Relaxed surfaces of Mo5O14Cl2 (Cm)

Miller indices refer to the conventional cell with roughly a = 5.4 Å, b = 42.5 Å, c = 7.4 Å, beta = 133.5°. A slab's termination, or an adsorbate's site, needn't be the most stable one. Unless it was free, the lattice is the bulk crystal's, which may come from another functional.

A (010) slab (4 Cl, 10 Mo and 28 O atoms), relaxed in r2SCAN+rVV10 with the first 18 atoms held:
42
Lattice="5.3653 0 0 -0.2806 5.3635 0 0 0 33.9815" pbc="T T F"
O 3.779 1.048 13.497
O 0.961 3.73 13.495
O 1.096 1.048 14.165
O 3.644 3.73 14.166
Mo 0.981 1.16 15.826
Mo 3.524 3.842 15.827
O 5.089 2.349 16.055
O 2.271 5.036 16.053
O 2.461 2.302 16.35
O 5.011 4.978 16.352
O 1.196 0.957 18.19
O 3.738 3.638 18.18
O 3.936 0.902 18.481
O 1.113 3.584 18.504
Mo 2.68 2.097 18.712
Mo -0.148 4.78 18.713
O 2.579 2.209 20.371
O 5.081 4.893 20.369
O 5.245 2.209 7.288
O 2.421 4.892 7.288
Mo -0.005 2.099 8.946
Mo 2.538 4.781 8.946
O 1.253 0.904 9.172
O 3.795 3.585 9.171
O 3.879 0.957 9.473
O 1.056 3.64 9.474
O 5.148 2.301 11.311
O 2.326 4.981 11.31
O 2.41 2.352 11.606
O 4.953 5.035 11.609
Mo 3.664 1.16 11.835
Mo 0.842 3.842 11.835
Cl -0.056 2.199 22.247
Cl 2.384 4.878 22.244
Mo 2.688 0.007 24.483
O 4.268 0.765 24.487
O 1.636 1.349 24.477
Mo 5.12 2.655 24.484
O 3.603 3.446 24.489
O 0.848 4.009 24.481
Cl -0.043 2.204 26.723
Cl 2.369 4.895 26.727

A (010) slab (4 Cl, 10 Mo and 28 O atoms), relaxed in r2SCAN+rVV10:
42
Lattice="5.3653 0 0 -0.2806 5.3635 0 0 0 35.1554" pbc="T T F"
O 3.779 1.046 7.262
O 0.96 3.728 7.263
Mo 3.666 1.155 8.92
Mo 0.844 3.837 8.921
O 2.405 2.347 9.149
O 4.953 5.035 9.148
O 5.143 2.3 9.446
O 2.328 4.976 9.448
O 3.878 0.954 11.296
O 1.055 3.635 11.286
O 1.252 0.9 11.584
O 3.795 3.582 11.606
Mo -0.004 2.096 11.817
Mo 2.534 4.778 11.818
O -0.103 2.207 13.476
O 2.401 4.892 13.474
Cl 2.628 2.2 15.342
Cl 5.056 4.881 15.339
Mo 0 0.007 17.578
O 1.581 0.765 17.578
O 4.315 1.351 17.578
Mo 2.432 2.657 17.578
O 0.913 3.445 17.578
O 3.523 4.012 17.578
Cl 2.628 2.2 19.814
Cl 5.056 4.881 19.817
O -0.103 2.207 21.679
O 2.401 4.892 21.681
Mo -0.004 2.096 23.338
Mo 2.534 4.778 23.338
O 3.795 3.582 23.549
O 1.252 0.9 23.572
O 3.878 0.954 23.859
O 1.055 3.635 23.869
O 5.143 2.3 25.709
O 2.328 4.976 25.708
O 2.405 2.347 26.007
O 4.953 5.035 26.007
Mo 3.666 1.155 26.236
Mo 0.844 3.837 26.235
O 3.779 1.046 27.894
O 0.96 3.728 27.892
